Relaxed structures from a DFT study of these cases:
- the reaction O-H* + Ru(tmm)(CO)3 → O-Ru(CO)3(tmm·H)* (Ru(tmm)(CO)3 = tricarbonyl(trimethylenemethane)ruthenium) at a full inhibitor layer of aniline (bound by aniline + OH* → C6H6N* + H2O; 2.7 per nm²), less one molecule per cell, on amorphous TiO2 with 4.1 OH per nm²
- tricarbonyl(trimethylenemethane)ruthenium adsorbed on a full inhibitor layer of aniline (bound by aniline + OH* → C6H6N* + H2O; 2.7 per nm²), less one molecule per cell, on amorphous TiO2 with 4.1 OH per nm²
- the reaction Ru(tmm)(CO)3 → Ru(tmm)(CO)2* + CO (Ru(tmm)(CO)3 = tricarbonyl(trimethylenemethane)ruthenium) at a full inhibitor layer of aniline (bound by aniline + OH* → C6H6N* + H2O; 2.7 per nm²), less one molecule per cell, on amorphous TiO2 with 4.1 OH per nm²
- the reaction [C6H6N]* + Ru(tmm)(CO)3 → [C6H6N]Ru(tmm)(CO)2* + CO (Ru(tmm)(CO)3 = tricarbonyl(trimethylenemethane)ruthenium) at a full inhibitor layer of aniline (bound by aniline + OH* → C6H6N* + H2O; 2.7 per nm²), less one molecule per cell, on amorphous TiO2 with 4.1 OH per nm²
- the reaction [C6H6N]* + Ru(tmm)(CO)3 → [C6H6N]Ru(tmm)(CO)2* + CO (Ru(tmm)(CO)3 = tricarbonyl(trimethylenemethane)ruthenium) at a full inhibitor layer of aniline (bound by aniline + OH* → C6H6N* + H2O; 2.7 per nm²) on amorphous TiO2 with 4.1 OH per nm²
- the reaction O-H* + Ru(tmm)(CO)3 → O-Ru(CO)3(tmm·H)* (Ru(tmm)(CO)3 = tricarbonyl(trimethylenemethane)ruthenium) at a full inhibitor layer of aniline (bound by aniline + OH* → C6H6N* + H2O; 2.7 per nm²) on amorphous TiO2 with 4.1 OH per nm²
- tricarbonyl(trimethylenemethane)ruthenium adsorbed on a full inhibitor layer of aniline (bound by aniline + OH* → C6H6N* + H2O; 2.7 per nm²) on amorphous TiO2 with 4.1 OH per nm²
- the reaction Ru(tmm)(CO)3 → Ru(tmm)(CO)2* + CO (Ru(tmm)(CO)3 = tricarbonyl(trimethylenemethane)ruthenium) at a full inhibitor layer of aniline (bound by aniline + OH* → C6H6N* + H2O; 2.7 per nm²) on amorphous TiO2 with 4.1 OH per nm²

They can include metastable forms and reference structures, such as a clean host or a free molecule. Learned potentials proposed many of the starting structures, and made any amorphous part.

A slab (C18H21N3O72Ti36), relaxed in r2SCAN+rVV10 with the first 47 atoms held:
150
Lattice="13 0 0 -6.5 11.2583 0 0 0 30" pbc="T T F"
O 7.145 3.862 6
O -3.152 5.491 6.403
O 4.19 3.112 6.476
O 3.922 0.177 6.751
Ti 8.773 4.061 6.781
O -2.293 8.465 6.923
O 9.6 2.466 7.042
Ti 5.65 3.967 7.07
Ti -2.344 6.75 7.475
Ti 3.905 1.723 7.724
O 5.365 5.664 7.66
Ti -2.189 10.043 7.885
O -0.652 6.258 7.987
Ti 9.406 1.253 8.396
O 8.118 4.448 8.43
O 4.618 8.38 8.356
O 4.009 11.092 8.418
O 5.609 2.754 8.466
O 7.615 0.843 8.588
O 2.293 1.978 8.579
O -0.467 9.516 8.633
O -3.709 9.711 8.83
Ti 5.281 6.845 9.042
O 4.681 0.531 9.054
O -3.212 6.684 9.059
O 7.301 7.459 9.077
O 1.489 4.777 9.332
O 6.505 10.214 9.357
Ti 4.756 9.804 9.48
Ti 6.247 1.338 9.596
Ti 8.244 5.801 9.605
Ti 0.101 5.889 9.558
Ti -5.105 9.102 9.731
O 9.809 2.031 9.945
O 3.756 6.204 9.909
Ti 1.299 1.832 10.098
Ti 0.307 9.35 10.187
O 2.165 9.78 10.227
O -0.526 1.768 10.281
O 6.402 5.481 10.282
O 0.693 7.411 10.531
Ti 2.87 4.807 10.566
O -1.097 5.112 10.661
O 4.293 3.589 10.766
O 5.373 8.192 10.752
O -0.17 11.157 10.923
O 1.778 0.325 10.963
O 6.789 2.579 11.055
Ti 10.988 1.415 11.195
O 8.897 5.049 11.159
O 1.806 3.086 11.335
O -1.349 8.966 11.333
O 4.399 10.708 11.279
Ti 5.81 4.258 11.442
O -4.391 8.708 11.411
Ti -2.458 4.949 11.83
Ti 2.664 10.151 11.956
O 10.693 3.062 12.123
O 1.963 5.521 12.099
O 8.778 0.732 12.154
Ti 1.534 7.306 12.283
Ti -2.857 8.562 12.31
O 4.7 5.596 12.375
Ti 5.075 7.503 12.369
O 3.144 8.136 12.354
O -2.415 6.758 12.54
O 0.955 9.35 12.455
Ti 2.155 0.071 12.725
Ti 7.451 1.864 12.671
Ti -0.74 10.399 12.672
O -2.708 10.557 12.735
O 6.832 6.975 12.95
O 11.872 1.195 13.066
Ti 1.851 3.39 13.207
O 6.364 3.882 13.295
O 6.253 0.776 13.447
O -5.637 10.292 13.503
O 2.132 1.637 13.553
O 5.444 8.891 13.603
O -2.269 4.722 13.787
Ti -1.483 2.99 13.858
O 0.219 3.679 13.915
O 0.539 6.914 13.865
Ti 5.471 10.802 13.916
H 0.284 5.982 13.97
O -3.752 8.19 14.05
Ti 7.323 8.309 14.007
O 3.514 10.518 14.036
O 8.395 2.595 14.136
O -1.071 9.31 14.139
O 3.237 4.013 14.198
Ti 4.76 4.949 14.206
Ti -2.921 6.423 14.419
O 4.327 6.656 14.691
H 7.103 0.369 14.945
Ti 7.493 4.161 15.033
O 8.518 5.628 15.004
Ti -0.301 8.208 15.344
O 10.776 2.397 15.4
O -1.584 6.814 15.492
O 1.451 8.828 15.513
N 12.58 0.167 15.609
O 7.855 0.336 15.567
Ti 2.733 10.06 15.637
O 5.882 4.63 15.658
O 6.822 7.949 15.715
H 11.893 0.907 15.795
Ti 9.035 1.874 15.809
H -4.701 9.937 15.956
C 0.808 0.575 16.148
Ti 5.065 7.615 16.09
C -4.582 10.985 16.19
O 4.064 9.08 16.402
O 8.166 3.209 16.539
C 3.164 0.214 16.564
C 0.958 1.895 16.604
H 0.098 2.557 16.622
H -3.294 8.386 16.605
H -2.484 10.801 16.571
O 9.737 0.327 16.906
C 3.318 1.543 16.94
C 2.201 2.373 16.985
H 2.367 7.184 17.019
H 4.292 1.927 17.221
N -0.723 8.793 17.15
H 10.616 0.234 17.288
H 2.3 3.404 17.305
N 4.867 6.531 17.648
C -3.042 8.261 17.65
H 0.101 9.142 17.631
C 2.45 6.463 17.825
H 5.699 6.026 17.939
H 0.33 6.305 18.085
C -1.719 8.477 18.064
H 7.956 7.797 18.215
C 3.72 6.038 18.251
C 1.303 5.965 18.425
C -4.028 7.94 18.568
C 3.794 5.092 19.285
C -1.429 8.374 19.435
C 1.387 5.036 19.458
H 4.768 4.747 19.617
H -0.41 8.535 19.772
C 2.641 4.604 19.878
H 0.488 4.651 19.922
C -3.727 7.828 19.921
C -2.421 8.052 20.346
H 8.499 7.583 20.637
H 2.723 3.872 20.673
H -2.172 7.974 21.398

A slab (C25H27N3O75RuTi36), relaxed in r2SCAN+rVV10 with the first 47 atoms held:
167
Lattice="13 0 0 -6.5 11.2583 0 0 0 30" pbc="T T F"
O 7.145 3.862 6
O -3.152 5.491 6.403
O 4.19 3.112 6.476
O 3.922 0.177 6.751
Ti 8.773 4.061 6.781
O -2.293 8.465 6.923
O 9.6 2.466 7.042
Ti 5.65 3.967 7.07
Ti -2.344 6.75 7.475
Ti 3.905 1.723 7.724
O 5.365 5.664 7.66
Ti -2.189 10.043 7.885
O -0.652 6.258 7.987
Ti 9.406 1.253 8.396
O 8.118 4.448 8.43
O 4.618 8.38 8.356
O 4.009 11.092 8.418
O 5.609 2.754 8.466
O 7.615 0.843 8.588
O 2.293 1.978 8.579
O -0.467 9.516 8.633
O -3.709 9.711 8.83
Ti 5.281 6.845 9.042
O 4.681 0.531 9.054
O -3.212 6.684 9.059
O 7.301 7.459 9.077
O 1.489 4.777 9.332
O 6.505 10.214 9.357
Ti 4.756 9.804 9.48
Ti 6.247 1.338 9.596
Ti 8.244 5.801 9.605
Ti 0.101 5.889 9.558
Ti -5.105 9.102 9.731
O 9.809 2.031 9.945
O 3.756 6.204 9.909
Ti 1.299 1.832 10.098
Ti 0.307 9.35 10.187
O 2.165 9.78 10.227
O -0.526 1.768 10.281
O 6.402 5.481 10.282
O 0.693 7.411 10.531
Ti 2.87 4.807 10.566
O -1.097 5.112 10.661
O 4.293 3.589 10.766
O 5.373 8.192 10.752
O -0.17 11.157 10.923
O 1.778 0.325 10.963
O 6.801 2.588 11.04
Ti 10.992 1.419 11.197
O 8.902 5.044 11.159
O 1.801 3.094 11.326
O -1.361 8.972 11.346
O 4.392 10.72 11.283
Ti 5.814 4.253 11.433
O -4.409 8.709 11.413
Ti -2.452 4.944 11.835
Ti 2.656 10.162 11.958
O 10.701 3.045 12.141
O 1.974 5.519 12.112
O 8.77 0.727 12.162
Ti 1.543 7.317 12.286
Ti -2.884 8.563 12.316
O 4.721 5.61 12.363
Ti 5.09 7.52 12.38
O 3.148 8.142 12.356
O -2.431 6.763 12.532
O 0.951 9.344 12.452
Ti 2.15 0.088 12.733
Ti 7.444 1.88 12.668
Ti -0.758 10.403 12.663
O -2.72 10.545 12.755
O 6.834 7.014 13.007
O 11.982 1.196 13.093
Ti 1.877 3.425 13.192
O 6.351 3.877 13.287
O 6.204 0.807 13.402
O 2.18 1.668 13.544
O 5.45 8.945 13.576
O -5.58 10.329 13.596
O -2.215 4.739 13.779
Ti -1.448 2.987 13.864
O 0.272 3.692 13.947
O 0.576 6.938 13.896
H 0.304 6.01 13.995
Ti 5.435 10.822 13.964
O 8.384 2.609 14.113
O -3.767 8.185 14.063
Ti 7.306 8.353 14.076
O 3.498 10.526 14.084
O 3.263 4.018 14.219
Ti 4.788 4.943 14.181
O -1.042 9.35 14.172
Ti -2.909 6.425 14.421
O 4.316 6.672 14.638
H 7.085 0.394 14.789
Ti 7.519 4.142 15.042
O 8.559 5.596 15.031
O 10.771 2.383 15.34
O 7.808 0.339 15.445
Ti -0.283 8.236 15.357
H 0.759 2.012 15.496
O -1.575 6.834 15.487
O 5.905 4.673 15.64
O 1.447 8.858 15.602
Ti 2.713 10.118 15.709
Ti 9.06 1.817 15.812
O 6.746 7.943 15.768
N 5.878 11.01 15.785
Ti 4.999 7.522 16.104
H 5.356 10.258 16.247
H 2.375 6.514 16.327
C 0.98 1.474 16.404
O 4.031 9.014 16.442
O 8.166 3.166 16.539
H -3.293 8.637 16.591
C 0.317 0.27 16.661
O 9.609 0.369 16.958
H 2.389 2.927 17.095
H 0.181 5.812 17.216
N -0.708 8.743 17.197
C 1.894 1.986 17.31
C 2.311 6.062 17.312
N 4.692 6.384 17.62
C -3.061 8.324 17.603
H 0.151 8.9 17.713
O 5.803 0.707 17.77
H 11.576 1.666 17.753
H 10.691 3.21 17.846
C 1.078 5.671 17.813
C -5.902 10.849 17.858
C 6.876 0.478 18.063
C 3.479 5.896 18.078
H 5.489 5.96 18.085
H 7.919 7.839 18.063
C -1.732 8.385 18.052
H 6.6 9.906 18.059
C 11.149 2.408 18.422
C 2.168 1.306 18.493
C -4.07 7.895 18.45
C 1.518 0.105 18.759
Ru 8.643 0.215 18.864
C 2.387 9.564 18.921
H -1.014 2.834 18.984
H 8.643 3.204 18.974
C 0.976 5.09 19.073
H 2.886 1.709 19.196
O 2.51 8.476 19.236
C 3.371 5.255 19.321
C 10.213 1.814 19.419
C -1.468 8.053 19.393
H 0.007 4.815 19.47
C 8.934 2.373 19.607
H 11.462 0.1 19.707
H -4.757 10.808 19.662
C 2.133 4.866 19.811
C -3.797 7.552 19.772
H -0.443 8.082 19.75
H 4.267 5.103 19.915
C 10.541 0.576 20.026
C -2.489 7.649 20.24
H 8.408 7.227 20.431
C 7.786 0.03 20.501
H 8.449 2.334 20.575
H 2.072 4.392 20.784
H 10.248 0.373 21.05
H -2.258 7.394 21.268
O 0.75 11.163 21.504

A slab (C25H27N3O75RuTi36), relaxed in r2SCAN+rVV10 with the first 47 atoms held:
167
Lattice="13 0 0 -6.5 11.2583 0 0 0 30" pbc="T T F"
O 7.145 3.862 6
O -3.152 5.491 6.403
O 4.19 3.112 6.476
O 3.922 0.177 6.751
Ti 8.773 4.061 6.781
O -2.293 8.465 6.923
O 9.6 2.466 7.042
Ti 5.65 3.967 7.07
Ti -2.344 6.75 7.475
Ti 3.905 1.723 7.724
O 5.365 5.664 7.66
Ti -2.189 10.043 7.885
O -0.652 6.258 7.987
Ti 9.406 1.253 8.396
O 8.118 4.448 8.43
O 4.618 8.38 8.356
O 4.009 11.092 8.418
O 5.609 2.754 8.466
O 7.615 0.843 8.588
O 2.293 1.978 8.579
O -0.467 9.516 8.633
O -3.709 9.711 8.83
Ti 5.281 6.845 9.042
O 4.681 0.531 9.054
O -3.212 6.684 9.059
O 7.301 7.459 9.077
O 1.489 4.777 9.332
O 6.505 10.214 9.357
Ti 4.756 9.804 9.48
Ti 6.247 1.338 9.596
Ti 8.244 5.801 9.605
Ti 0.101 5.889 9.558
Ti -5.105 9.102 9.731
O 9.809 2.031 9.945
O 3.756 6.204 9.909
Ti 1.299 1.832 10.098
Ti 0.307 9.35 10.187
O 2.165 9.78 10.227
O -0.526 1.768 10.281
O 6.402 5.481 10.282
O 0.693 7.411 10.531
Ti 2.87 4.807 10.566
O -1.097 5.112 10.661
O 4.293 3.589 10.766
O 5.373 8.192 10.752
O -0.17 11.157 10.923
O 1.778 0.325 10.963
O 6.801 2.588 11.04
Ti 10.992 1.418 11.196
O 8.902 5.043 11.158
O 1.801 3.095 11.325
O -1.359 8.971 11.349
O 4.392 10.72 11.283
Ti 5.814 4.253 11.433
O -4.41 8.709 11.413
Ti -2.452 4.943 11.835
Ti 2.656 10.162 11.958
O 10.702 3.045 12.141
O 1.974 5.519 12.112
O 8.771 0.726 12.162
Ti 1.544 7.318 12.286
Ti -2.885 8.562 12.314
O 4.722 5.61 12.365
Ti 5.091 7.52 12.38
O 3.149 8.141 12.356
O -2.432 6.762 12.53
O 0.951 9.344 12.453
Ti 2.152 0.087 12.733
Ti 7.444 1.88 12.668
Ti -0.756 10.403 12.665
O -2.718 10.542 12.755
O 6.836 7.014 13.005
O 11.983 1.194 13.092
Ti 1.879 3.425 13.191
O 6.353 3.876 13.286
O 6.205 0.807 13.402
O 2.183 1.668 13.542
O 5.451 8.944 13.576
O -5.579 10.329 13.594
O -2.212 4.739 13.779
Ti -1.446 2.986 13.863
O 0.274 3.69 13.947
O 0.576 6.94 13.897
H 0.306 6.012 13.998
Ti 5.435 10.822 13.964
O 8.385 2.607 14.113
O -3.764 8.186 14.061
Ti 7.308 8.354 14.073
O 3.499 10.525 14.086
O 3.264 4.017 14.22
Ti 4.788 4.943 14.184
O -1.035 9.359 14.182
Ti -2.908 6.425 14.42
O 4.316 6.669 14.646
H 7.087 0.392 14.791
Ti 7.521 4.14 15.04
O 8.56 5.595 15.028
O 10.773 2.381 15.337
O 7.809 0.338 15.448
Ti -0.279 8.235 15.358
H 0.782 1.993 15.49
O -1.574 6.835 15.484
O 5.906 4.667 15.641
O 1.453 8.854 15.603
Ti 2.715 10.118 15.713
Ti 9.062 1.815 15.812
O 6.751 7.945 15.765
N 5.876 11.008 15.785
Ti 5.006 7.525 16.107
H 5.348 10.259 16.247
C 0.992 1.459 16.403
H 2.368 6.567 16.411
O 4.033 9.013 16.447
O 8.169 3.166 16.538
H -3.284 8.65 16.608
C 0.313 0.264 16.664
O 9.611 0.369 16.959
H 2.417 2.897 17.092
N -0.695 8.725 17.206
C 1.908 1.964 17.311
H 0.201 5.833 17.337
C 2.332 6.079 17.38
N 4.722 6.389 17.629
C -3.051 8.318 17.614
H 11.563 1.677 17.743
H 0.166 8.868 17.723
O 5.812 0.692 17.779
H 10.667 3.216 17.818
C 1.115 5.669 17.902
C -5.921 10.847 17.867
C 6.886 0.467 18.07
C 3.522 5.889 18.106
H 5.53 5.959 18.066
H 7.927 7.841 18.073
C -1.72 8.36 18.059
H 6.567 9.912 18.072
C 11.135 2.426 18.404
C 2.169 1.287 18.499
C -4.06 7.88 18.456
C 1.502 0.096 18.769
Ru 8.654 0.221 18.872
C 2.417 9.572 18.941
H -1.029 2.868 18.956
H 8.627 3.211 18.959
C 1.05 5.045 19.144
H 2.89 1.684 19.202
C 3.45 5.209 19.332
O 2.556 8.489 19.265
C 10.209 1.838 19.413
C -1.454 8.002 19.393
C 8.926 2.39 19.599
H 0.093 4.753 19.559
H 11.476 0.14 19.712
H -0.427 8.017 19.747
H -4.785 10.802 19.677
C 2.227 4.801 19.842
C -3.784 7.508 19.769
H 4.363 5.038 19.894
C 10.551 0.609 20.03
C -2.474 7.586 20.234
H 8.42 7.173 20.424
C 7.807 0.041 20.514
H 8.443 2.354 20.568
H 2.194 4.294 20.8
H 10.263 0.41 21.056
H -2.242 7.309 21.256
O 0.772 11.175 21.516

A slab (C18H21N3O72Ti36), relaxed in r2SCAN+rVV10 with the first 47 atoms held:
150
Lattice="13 0 0 -6.5 11.2583 0 0 0 30" pbc="T T F"
O 7.145 3.862 6
O -3.152 5.491 6.403
O 4.19 3.112 6.476
O 3.922 0.177 6.751
Ti 8.773 4.061 6.781
O -2.293 8.465 6.923
O 9.6 2.466 7.042
Ti 5.65 3.967 7.07
Ti -2.344 6.75 7.475
Ti 3.905 1.723 7.724
O 5.365 5.664 7.66
Ti -2.189 10.043 7.885
O -0.652 6.258 7.987
Ti 9.406 1.253 8.396
O 8.118 4.448 8.43
O 4.618 8.38 8.356
O 4.009 11.092 8.418
O 5.609 2.754 8.466
O 7.615 0.843 8.588
O 2.293 1.978 8.579
O -0.467 9.516 8.633
O -3.709 9.711 8.83
Ti 5.281 6.845 9.042
O 4.681 0.531 9.054
O -3.212 6.684 9.059
O 7.301 7.459 9.077
O 1.489 4.777 9.332
O 6.505 10.214 9.357
Ti 4.756 9.804 9.48
Ti 6.247 1.338 9.596
Ti 8.244 5.801 9.605
Ti 0.101 5.889 9.558
Ti -5.105 9.102 9.731
O 9.809 2.031 9.945
O 3.756 6.204 9.909
Ti 1.299 1.832 10.098
Ti 0.307 9.35 10.187
O 2.165 9.78 10.227
O -0.526 1.768 10.281
O 6.402 5.481 10.282
O 0.693 7.411 10.531
Ti 2.87 4.807 10.566
O -1.097 5.112 10.661
O 4.293 3.589 10.766
O 5.373 8.192 10.752
O -0.17 11.157 10.923
O 1.778 0.325 10.963
O 6.788 2.576 11.063
Ti 10.989 1.43 11.201
O 8.911 5.047 11.16
O 1.808 3.087 11.331
O -1.377 8.977 11.292
O 4.393 10.731 11.283
Ti 5.808 4.254 11.439
O -4.377 8.721 11.409
Ti -2.448 4.954 11.845
Ti 2.659 10.151 11.963
O 1.96 5.516 12.103
O 8.768 0.736 12.16
O 10.704 3.053 12.16
Ti 1.52 7.304 12.289
O 3.129 8.134 12.335
Ti -2.845 8.576 12.331
O 4.686 5.592 12.352
Ti 5.061 7.508 12.366
O 0.937 9.351 12.445
O -2.421 6.765 12.545
Ti -0.758 10.411 12.635
Ti 2.138 0.078 12.728
Ti 7.443 1.86 12.681
O -2.712 10.6 12.718
O 6.799 6.976 12.991
O 11.95 1.198 13.121
Ti 1.851 3.404 13.198
O 6.319 3.876 13.309
O 6.243 0.757 13.453
O 5.437 8.932 13.543
O 2.111 1.65 13.573
O -5.588 10.297 13.568
O -2.23 4.745 13.802
Ti -1.471 2.999 13.901
O 0.242 3.7 13.943
O 0.531 6.907 13.872
Ti 5.439 10.802 13.923
H 0.295 5.972 13.991
O -1.177 9.199 14.003
O 3.464 10.468 14
O 8.371 2.622 14.126
O -3.798 8.17 14.058
Ti 7.286 8.315 14.055
O 3.236 3.993 14.22
Ti 4.74 4.956 14.172
Ti -2.92 6.439 14.434
O 4.24 6.671 14.611
H 7.097 0.373 14.911
Ti 7.471 4.188 15.037
O 8.537 5.617 15.007
Ti -0.357 8.254 15.303
O 10.746 2.412 15.402
O 7.854 0.345 15.528
H 0.865 1.864 15.492
O -1.618 6.867 15.549
O 1.409 8.876 15.455
O 5.88 4.788 15.637
Ti 2.709 10.069 15.622
O 6.695 7.919 15.733
Ti 9.017 1.889 15.81
N 5.819 10.973 15.753
Ti 4.956 7.464 16.108
H 5.421 10.112 16.143
H -3.335 8.896 16.329
O 3.997 8.968 16.398
C 0.674 1.584 16.517
O 8.111 3.219 16.53
C -0.098 0.446 16.774
O 9.675 0.347 16.92
H 2.192 7.154 16.954
N -0.771 9.074 17.009
H 10.566 0.399 17.295
H 1.804 3.199 17.351
C -3.16 8.884 17.398
H 0.062 9.391 17.495
C 1.211 2.315 17.563
N 4.637 6.413 17.676
C 2.227 6.59 17.88
H 7.777 8.676 17.883
C -1.848 9.008 17.879
H 5.413 5.837 17.987
C 12.701 0.047 18.108
H 0.106 6.663 18.174
C -4.222 8.777 18.282
H 5.633 10.402 18.315
C 3.465 6.137 18.365
C 1.054 6.312 18.567
C 0.998 1.924 18.882
C 0.246 0.786 19.147
C -1.645 9.057 19.268
C 3.481 5.388 19.551
H -0.634 9.155 19.65
H 1.425 2.5 19.691
C -4.01 8.809 19.657
C 1.082 5.581 19.751
H 4.429 5.027 19.936
C -2.715 8.957 20.142
H 0.085 0.464 20.169
C 2.303 5.122 20.233
H 0.163 5.366 20.282
H -4.846 8.727 20.341
H 2.343 4.553 21.155
H -2.532 8.986 21.21

A slab (C25H27N3O75RuTi36), relaxed in r2SCAN+rVV10 with the first 47 atoms held:
167
Lattice="13 0 0 -6.5 11.2583 0 0 0 30" pbc="T T F"
O 7.145 3.862 6
O -3.152 5.491 6.403
O 4.19 3.112 6.476
O 3.922 0.177 6.751
Ti 8.773 4.061 6.781
O -2.293 8.465 6.923
O 9.6 2.466 7.042
Ti 5.65 3.967 7.07
Ti -2.344 6.75 7.475
Ti 3.905 1.723 7.724
O 5.365 5.664 7.66
Ti -2.189 10.043 7.885
O -0.652 6.258 7.987
Ti 9.406 1.253 8.396
O 8.118 4.448 8.43
O 4.618 8.38 8.356
O 4.009 11.092 8.418
O 5.609 2.754 8.466
O 7.615 0.843 8.588
O 2.293 1.978 8.579
O -0.467 9.516 8.633
O -3.709 9.711 8.83
Ti 5.281 6.845 9.042
O 4.681 0.531 9.054
O -3.212 6.684 9.059
O 7.301 7.459 9.077
O 1.489 4.777 9.332
O 6.505 10.214 9.357
Ti 4.756 9.804 9.48
Ti 6.247 1.338 9.596
Ti 8.244 5.801 9.605
Ti 0.101 5.889 9.558
Ti -5.105 9.102 9.731
O 9.809 2.031 9.945
O 3.756 6.204 9.909
Ti 1.299 1.832 10.098
Ti 0.307 9.35 10.187
O 2.165 9.78 10.227
O -0.526 1.768 10.281
O 6.402 5.481 10.282
O 0.693 7.411 10.531
Ti 2.87 4.807 10.566
O -1.097 5.112 10.661
O 4.293 3.589 10.766
O 5.373 8.192 10.752
O -0.17 11.157 10.923
O 1.778 0.325 10.963
O 6.794 2.575 11.081
Ti 10.986 1.43 11.203
O 8.909 5.056 11.166
O 1.805 3.091 11.327
O -1.367 8.97 11.288
O 4.4 10.73 11.277
Ti 5.808 4.243 11.427
O -4.369 8.714 11.406
Ti -2.446 4.957 11.847
Ti 2.666 10.148 11.963
O 1.941 5.512 12.101
O 8.794 0.739 12.158
O 10.693 3.055 12.162
O 4.655 5.595 12.327
Ti 1.513 7.305 12.292
O 3.126 8.129 12.316
Ti -2.833 8.58 12.326
Ti 5.051 7.51 12.357
O 0.943 9.352 12.447
O -2.404 6.768 12.547
Ti -0.745 10.416 12.64
Ti 2.147 0.077 12.728
Ti 7.481 1.857 12.703
O -2.697 10.607 12.697
O 6.785 6.947 12.999
O 11.917 1.199 13.143
Ti 1.811 3.412 13.195
O 6.251 3.885 13.319
O 6.28 0.741 13.473
O 5.451 8.924 13.52
O -5.586 10.291 13.547
O 2.095 1.66 13.553
O -2.239 4.747 13.803
Ti -1.523 2.991 13.92
O 0.199 3.676 13.948
O 0.541 6.918 13.888
Ti 5.443 10.791 13.919
H 0.277 5.989 13.998
Ti 7.289 8.301 14.04
O -1.178 9.195 13.998
O 3.476 10.444 13.97
O 8.351 2.656 14.136
Ti 4.672 4.985 14.132
O -3.797 8.167 14.051
O 3.187 3.996 14.238
Ti -2.909 6.449 14.433
O 4.143 6.694 14.573
H 7.132 0.405 14.935
Ti 7.404 4.254 14.946
O 8.554 5.613 15.01
Ti -0.357 8.277 15.324
O 10.664 2.439 15.438
H 0.787 1.908 15.452
O 1.392 8.898 15.473
O 7.89 0.358 15.553
O 5.857 5.006 15.58
O -1.61 6.865 15.552
Ti 2.763 10.026 15.61
O 6.705 7.903 15.723
N 5.858 10.944 15.745
C 3.999 0.565 15.823
Ti 8.975 1.892 15.934
Ti 4.986 7.355 16.071
H 5.496 10.062 16.126
O 4.696 1.354 16.228
H 2.301 6.55 16.346
O 4.048 8.904 16.294
H -3.383 8.81 16.373
C 0.728 1.559 16.471
O 7.848 3.248 16.456
C 0.019 0.385 16.744
O 9.78 0.268 16.858
N -0.817 9.09 17.022
H 10.689 0.336 17.18
H 0.066 5.929 17.189
H 1.929 3.145 17.256
C 2.183 6.227 17.376
C -3.189 8.775 17.438
C 1.383 2.235 17.485
H 0.006 9.434 17.507
N 4.564 6.505 17.745
C 0.927 5.881 17.85
H 7.769 8.456 17.943
C -1.876 8.953 17.902
H 7.564 5.647 17.99
H 5.617 4.046 18.071
C 6.476 11.168 18.066
C 3.311 6.147 18.214
C -4.23 8.595 18.333
H 5.934 10.252 18.287
H 5.303 6.279 18.403
Ru 8.157 2.94 18.498
C 7.777 1.102 18.719
C 10.042 2.865 18.658
C 1.349 1.753 18.791
O 11.165 2.849 18.903
C 7.949 5.153 18.877
O 7.504 0.015 18.979
C 6.068 3.61 18.957
C 0.642 0.591 19.074
C 0.754 5.444 19.16
H 8.808 5.619 19.344
C -1.657 8.982 19.29
H 5.479 2.877 19.493
H -0.229 5.165 19.517
C 3.129 5.69 19.529
H 1.862 2.29 19.578
C 7.1 4.309 19.649
C -4.002 8.606 19.706
H -0.647 9.125 19.659
C 1.866 5.348 19.99
H 0.612 0.205 20.086
H 3.99 5.613 20.185
C -2.708 8.81 20.176
H -4.823 8.467 20.4
C 7.82 3.473 20.584
H 1.751 5 21.011
H 7.263 2.736 21.149
H 8.689 3.887 21.081
H -2.512 8.83 21.242
